Relaxed crystal structures

Ba2RhCu (P63/mmc), relaxed in r2SCAN+rVV10:
{"group": "P6_3/mmc", "cell": {"a": 4.371, "c": 16.665}, "sites": [["Ba", "4f", "1/3", "2/3", 0.6283], ["Rh", "2c", "1/3", "2/3", 0.25], ["Cu", "2b", 0, 0, 0.25]]}

ZrRh2Cu (P4/mmm), relaxed in r2SCAN+rVV10:
{"group": "P4/mmm", "cell": {"a": 4.001, "c": 3.654}, "sites": [["Zr", "1a", 0, 0, 0], ["Rh", "2e", 0, 0.5, 0.5], ["Cu", "1c", 0.5, 0.5, 0]]}

Rh2CuSn (Fm-3m), relaxed in r2SCAN+rVV10:
{"group": "Fm-3m", "cell": {"a": 6.136}, "sites": [["Rh", "8c", 0.25, 0.25, 0.25], ["Cu", "4a", 0, 0, 0], ["Sn", "4b", 0.5, 0.5, 0.5]]}

ZrRh2Cu (Fm-3m), no spin, relaxed in r2SCAN+rVV10:
{"group": "Fm-3m", "cell": {"a": 6.199}, "sites": [["Rh", "8c", 0.25, 0.25, 0.25], ["Cu", "4a", 0, 0, 0], ["Zr", "4b", 0.5, 0.5, 0.5]]}

Ho2RhCu (P21/m), relaxed in r2SCAN+rVV10:
{"group": "P2_1/m", "cell": {"a": 5.462, "b": 4.317, "c": 7.377, "beta": 109.89}, "sites": [["Ho", "2e", 0.2177, 0.25, 0.4333], ["Ho", "2e", 0.2262, 0.25, 0.9293], ["Rh", "2e", 0.6583, 0.25, 0.2874], ["Cu", "2e", 0.654, 0.25, 0.789]]}

Sm2Rh2Cu (Immm), relaxed in r2SCAN+rVV10:
{"group": "Immm", "cell": {"a": 4.166, "b": 5.795, "c": 8.177}, "sites": [["Sm", "4i", 0, 0, 0.2979], ["Rh", "4g", 0, 0.2587, 0], ["Cu", "2b", 0, 0.5, 0.5]]}

Zr2RhCu (P21/m), relaxed in r2SCAN+rVV10:
{"group": "P2_1/m", "cell": {"a": 5.259, "b": 4.221, "c": 6.611, "beta": 104.85}, "sites": [["Zr", "2e", 0.2119, 0.25, 0.4354], ["Zr", "2e", 0.2252, 0.25, 0.9426], ["Rh", "2e", 0.676, 0.25, 0.7837], ["Cu", "2e", 0.6641, 0.25, 0.2914]]}

Pr4Rh3Cu (Pmm2), relaxed in r2SCAN+rVV10:
{"group": "Pmm2", "cell": {"a": 3.94, "b": 4.322, "c": 10.872}, "sites": [["Pr", "1a", 0, 0, 0], ["Pr", "1b", 0, 0.5, 0.2826], ["Pr", "1c", 0.5, 0, 0.5013], ["Pr", "1d", 0.5, 0.5, 0.7718], ["Rh", "1a", 0, 0, 0.7324], ["Rh", "1b", 0, 0.5, 0.5496], ["Rh", "1c", 0.5, 0, 0.2104], ["Cu", "1d", 0.5, 0.5, 0.0689]]}

Rh2CuSn2 (Pmma), relaxed in r2SCAN+rVV10:
{"group": "Pmma", "cell": {"a": 5.483, "b": 4.131, "c": 7.505}, "sites": [["Rh", "2a", 0, 0, 0], ["Rh", "2e", 0.25, 0, 0.3539], ["Cu", "2d", 0, 0.5, 0.5], ["Sn", "2e", 0.25, 0, 0.6976], ["Sn", "2f", 0.25, 0.5, 0.1324]]}

Li2RhCu (Pmmm), relaxed in r2SCAN+rVV10:
{"group": "Pmmm", "cell": {"a": 2.895, "b": 4.127, "c": 4.157}, "sites": [["Li", "1a", 0, 0, 0], ["Li", "1d", 0.5, 0, 0.5], ["Rh", "1f", 0.5, 0.5, 0], ["Cu", "1g", 0, 0.5, 0.5]]}

Rh2CuSb (Fm-3m), relaxed in r2SCAN+rVV10:
{"group": "Fm-3m", "cell": {"a": 6.147}, "sites": [["Rh", "8c", 0.25, 0.25, 0.25], ["Cu", "4a", 0, 0, 0], ["Sb", "4b", 0.5, 0.5, 0.5]]}

Rh2CuSb (I4/mmm), relaxed in r2SCAN+rVV10:
{"group": "I4/mmm", "cell": {"a": 4.14, "c": 6.761}, "sites": [["Rh", "4d", 0, 0.5, 0.25], ["Cu", "2a", 0, 0, 0], ["Sb", "2b", 0, 0, 0.5]]}

ZrRh2Cu (P4/mmm), relaxed in r2SCAN:
{"group": "P4/mmm", "cell": {"a": 4.016, "c": 3.662}, "sites": [["Zr", "1a", 0, 0, 0], ["Rh", "2e", 0, 0.5, 0.5], ["Cu", "1c", 0.5, 0.5, 0]]}
